Relaxed structures from a DFT study of GaMe3 adsorbed on amorphous HfO2 with 6.7 F per nm²

They can include metastable forms and reference structures, such as a clean host or a free molecule. Learned potentials proposed many of the starting structures, and made any amorphous part.

A slab (C3F8GaH15Hf28O55), relaxed in r2SCAN+rVV10 with the first 49 atoms held:
110
Lattice="11.0452 0 0 -0.3012 10.8186 0 0 0 34" pbc="T T F"
H 3.936 6.808 5
O 4.146 7.473 5.655
H 0.503 1.544 6.021
H 2.618 3.776 6.006
O 1.034 0.885 6.479
O 1.971 3.436 6.627
H 6.892 8.544 6.691
O 1.544 9.102 6.869
O 9.528 8.735 7.066
Hf 3.057 7.979 7.209
H 4.377 10.627 7.22
O 2.018 6.307 7.3
O 4.565 9.685 7.311
O 6.901 8.257 7.61
Hf -0.088 9.996 7.559
O 10.165 4.413 7.75
Hf 2.333 1.742 7.914
O 4.261 1.958 7.916
Hf 1.026 4.792 7.981
H 6.879 6.044 7.958
O 9.872 0.572 8.287
O 6.962 5.309 8.578
O 7.571 2.533 8.751
Hf 8.725 8.243 8.782
O 1.72 0.124 8.932
Hf 5.617 9.168 9.042
O 1.548 3.061 9.13
Hf 8.717 4.309 9.109
O 3.958 7.954 9.117
Hf 5.618 2.347 9.356
O 9.403 6.454 9.389
O 10.53 9.066 9.431
O 5.564 0.263 9.567
Hf 8.797 1.012 9.78
O 7.66 9.826 9.836
O 0.983 5.385 9.872
O 5.046 4.194 9.951
O 6.887 7.56 9.973
O 9.74 2.813 10.215
Hf 6.206 5.764 10.69
O 1.466 8.172 10.661
Hf 0.733 10.249 10.7
Hf -0.152 6.857 10.828
Hf 0.517 3.438 10.92
O 7.726 4.499 10.956
O 4.279 2.079 11.061
O 6.846 1.814 11.203
Hf 3.387 7.977 11.179
O 5.192 9.052 11.168
O 9.932 0.179 11.276
O 0.968 1.493 11.352
O 4.179 6.145 11.36
O 10.297 5.039 11.609
O 2.752 10.182 11.578
Hf 5.185 0.328 11.659
Hf 4.033 3.958 11.814
O 9.406 8.11 11.804
Hf 7.381 8.724 11.764
O 2.043 4.101 12.187
O 6.854 6.845 12.396
Hf 7.386 3.189 12.601
O 5.776 4.404 12.649
O 6.684 10.454 12.603
O 0.391 9.892 12.732
O 0.397 6.854 12.935
Hf 10.728 1.063 12.987
O -0.052 3.135 13.244
O 2.97 8.084 13.237
O 8.787 1.762 13.316
O 4.396 0.149 13.526
O 3.788 2.743 13.537
Hf 10.3 5.118 13.593
O 8.312 4.729 13.747
Hf 2.21 10.1 13.742
Hf 10.12 8.571 13.753
O 7.913 8.645 13.897
O 1.521 1.177 14.023
O 6.389 1.937 13.979
Hf 1.915 3.296 14.121
Hf 7.497 6.599 14.248
Hf 7.755 0.325 14.29
O 3.318 5.167 14.387
Hf 1.913 6.846 14.41
O 9.556 10.516 14.422
O 9.496 6.791 14.626
O 0.852 5.014 14.839
F 5.496 7.131 14.797
Hf 4.598 1.592 14.928
O 0.943 8.593 14.865
F 3.014 10.81 15.626
F 6.173 0.191 15.677
F 5.198 3.5 15.805
Hf 4.645 5.491 15.786
H 7.816 2.078 15.928
F 2.855 2.615 15.867
F 6.78 5.518 15.894
H 9.499 2.485 16.132
F 3.18 7.058 16.051
C 8.745 1.742 16.406
H 7.313 9.134 16.489
Ga 9.424 10.776 16.521
H 1.01 0.99 16.815
H 8.846 8.269 16.759
C 8.298 9.195 16.958
H 0.742 10.082 17.177
C 0.455 0.175 17.281
H 8.529 1.875 17.472
F 4.226 5.282 17.62
H 8.124 9.238 18.037
H 0.354 0.397 18.346

A slab (C3F8GaH15Hf28O55), relaxed in r2SCAN+rVV10 with the first 49 atoms held:
110
Lattice="11.0452 0 0 -0.3012 10.8186 0 0 0 34" pbc="T T F"
H 3.936 6.808 5
O 4.146 7.473 5.655
H 0.503 1.544 6.021
H 2.618 3.776 6.006
O 1.034 0.885 6.479
O 1.971 3.436 6.627
H 6.892 8.544 6.691
O 1.544 9.102 6.869
O 9.528 8.735 7.066
Hf 3.057 7.979 7.209
H 4.377 10.627 7.22
O 2.018 6.307 7.3
O 4.565 9.685 7.311
O 6.901 8.257 7.61
Hf -0.088 9.996 7.559
O 10.165 4.413 7.75
Hf 2.333 1.742 7.914
O 4.261 1.958 7.916
Hf 1.026 4.792 7.981
H 6.879 6.044 7.958
O 9.872 0.572 8.287
O 6.962 5.309 8.578
O 7.571 2.533 8.751
Hf 8.725 8.243 8.782
O 1.72 0.124 8.932
Hf 5.617 9.168 9.042
O 1.548 3.061 9.13
Hf 8.717 4.309 9.109
O 3.958 7.954 9.117
Hf 5.618 2.347 9.356
O 9.403 6.454 9.389
O 10.53 9.066 9.431
O 5.564 0.263 9.567
Hf 8.797 1.012 9.78
O 7.66 9.826 9.836
O 0.983 5.385 9.872
O 5.046 4.194 9.951
O 6.887 7.56 9.973
O 9.74 2.813 10.215
Hf 6.206 5.764 10.69
O 1.466 8.172 10.661
Hf 0.733 10.249 10.7
Hf -0.152 6.857 10.828
Hf 0.517 3.438 10.92
O 7.726 4.499 10.956
O 4.279 2.079 11.061
O 6.846 1.814 11.203
Hf 3.387 7.977 11.179
O 5.192 9.052 11.168
O 9.964 0.183 11.25
O 0.988 1.503 11.351
O 4.184 6.145 11.364
Hf 5.16 0.313 11.648
O 10.294 5.044 11.611
O 2.78 10.187 11.568
Hf 7.387 8.712 11.746
Hf 4.03 3.96 11.807
O 9.406 8.12 11.808
O 2.045 4.105 12.19
O 6.864 6.839 12.39
O 6.705 10.463 12.534
Hf 7.38 3.174 12.62
O 5.77 4.382 12.656
O 0.425 9.899 12.722
O 0.4 6.857 12.929
Hf 10.742 1.07 12.982
O -0.049 3.15 13.249
O 2.967 8.103 13.235
O 8.799 1.773 13.29
O 4.4 0.204 13.529
O 3.791 2.764 13.553
Hf 10.291 5.128 13.595
Hf 2.225 10.12 13.742
O 8.302 4.732 13.762
Hf 10.136 8.606 13.756
O 7.888 8.667 13.919
O 1.529 1.198 14.03
O 6.449 1.884 14.134
Hf 1.908 3.319 14.129
Hf 7.836 0.222 14.209
Hf 7.499 6.616 14.248
O 9.548 10.508 14.314
O 3.296 5.22 14.38
Hf 1.894 6.867 14.402
O 9.491 6.817 14.621
F 5.48 7.172 14.728
O 0.837 5.03 14.847
Hf 4.603 1.64 14.938
O 0.94 8.62 14.864
F 5.94 10.468 15.443
F 3.013 10.816 15.619
F 5.214 3.647 15.654
Hf 4.628 5.584 15.765
F 2.865 2.672 15.878
F 6.781 5.652 15.948
H 8.373 1.947 16.002
F 3.163 7.118 16.054
H 9.399 0.578 16.543
C 8.484 1.139 16.742
Ga 6.84 0.136 17.34
H 5.327 2.328 17.353
H 4.323 0.833 17.498
H 7.494 8.598 17.535
F 4.25 5.317 17.607
C 5.287 1.3 17.726
H 8.688 1.699 17.663
H 5.802 8.632 18.071
C 6.752 9.169 18.1
H 5.258 1.439 18.811
H 7.087 9.196 19.139

A slab (C3F8GaH15Hf28O55), relaxed in r2SCAN+rVV10 with the first 49 atoms held:
110
Lattice="11.0452 0 0 -0.3012 10.8186 0 0 0 34" pbc="T T F"
H 3.936 6.808 5
O 4.146 7.473 5.655
H 0.503 1.544 6.021
H 2.618 3.776 6.006
O 1.034 0.885 6.479
O 1.971 3.436 6.627
H 6.892 8.544 6.691
O 1.544 9.102 6.869
O 9.528 8.735 7.066
Hf 3.057 7.979 7.209
H 4.377 10.627 7.22
O 2.018 6.307 7.3
O 4.565 9.685 7.311
O 6.901 8.257 7.61
Hf -0.088 9.996 7.559
O 10.165 4.413 7.75
Hf 2.333 1.742 7.914
O 4.261 1.958 7.916
Hf 1.026 4.792 7.981
H 6.879 6.044 7.958
O 9.872 0.572 8.287
O 6.962 5.309 8.578
O 7.571 2.533 8.751
Hf 8.725 8.243 8.782
O 1.72 0.124 8.932
Hf 5.617 9.168 9.042
O 1.548 3.061 9.13
Hf 8.717 4.309 9.109
O 3.958 7.954 9.117
Hf 5.618 2.347 9.356
O 9.403 6.454 9.389
O 10.53 9.066 9.431
O 5.564 0.263 9.567
Hf 8.797 1.012 9.78
O 7.66 9.826 9.836
O 0.983 5.385 9.872
O 5.046 4.194 9.951
O 6.887 7.56 9.973
O 9.74 2.813 10.215
Hf 6.206 5.764 10.69
O 1.466 8.172 10.661
Hf 0.733 10.249 10.7
Hf -0.152 6.857 10.828
Hf 0.517 3.438 10.92
O 7.726 4.499 10.956
O 4.279 2.079 11.061
O 6.846 1.814 11.203
Hf 3.387 7.977 11.179
O 5.192 9.052 11.168
O 9.954 0.183 11.262
O 0.979 1.497 11.353
O 4.175 6.145 11.358
Hf 5.162 0.323 11.649
O 10.3 5.04 11.621
O 2.77 10.192 11.586
Hf 7.392 8.713 11.745
Hf 4.034 3.959 11.812
O 9.414 8.119 11.824
O 2.05 4.094 12.203
O 6.849 6.852 12.381
O 6.704 10.463 12.529
Hf 7.386 3.186 12.597
O 5.771 4.409 12.65
O 0.414 9.895 12.733
O 0.426 6.82 12.946
Hf 10.739 1.065 12.996
O 2.982 8.087 13.243
O 8.803 1.784 13.295
O -0.024 3.143 13.254
O 4.449 0.126 13.548
O 3.809 2.727 13.538
Hf 10.292 5.104 13.612
O 8.3 4.76 13.697
Hf 10.125 8.619 13.776
Hf 2.232 10.111 13.757
O 7.866 8.671 13.921
O 1.544 1.175 14.029
O 6.422 1.931 13.985
Hf 1.937 3.282 14.138
Hf 7.794 0.263 14.19
Hf 7.496 6.609 14.23
O 3.291 5.152 14.409
Hf 1.915 6.865 14.414
O 9.513 10.524 14.351
O 9.487 6.816 14.584
F 5.475 7.117 14.757
Hf 4.651 1.599 14.923
O 0.833 5.014 14.934
O 0.959 8.617 14.865
H 8.887 3.515 15.625
F 3.063 10.815 15.636
F 6.403 0.187 15.711
F 5.225 3.523 15.791
Hf 4.659 5.502 15.779
F 2.918 2.591 15.854
F 6.8 5.55 15.885
H 10.189 2.344 15.966
F 3.182 7.048 16.063
C 9.668 3.235 16.334
Ga -0.084 4.615 16.993
H -0.087 7.22 17.008
H 9.15 2.935 17.253
H 9.32 6.613 17.259
C 10.371 6.431 17.486
F 4.379 5.37 17.645
H 1.55 2.791 17.868
H 2.294 4.388 18.038
C 1.353 3.841 18.078
H 10.514 6.542 18.564
H 0.995 3.915 19.111

The free adsorbate (C3GaH9), relaxed in r2SCAN+rVV10:
13
C3GaH9
Ga 0 -0.009 -0.043
C -1.004 -1.693 -0.005
H -0.42 -2.517 -0.42
H -1.952 -1.627 -0.539
H -1.226 -1.954 1.034
C -0.909 1.679 -0.454
H -1.868 1.527 -0.949
H -0.289 2.328 -1.075
H -1.1 2.221 0.477
C 1.908 0.001 0.41
H 2.027 0.292 1.458
H 2.37 -0.979 0.289
H 2.462 0.729 -0.184
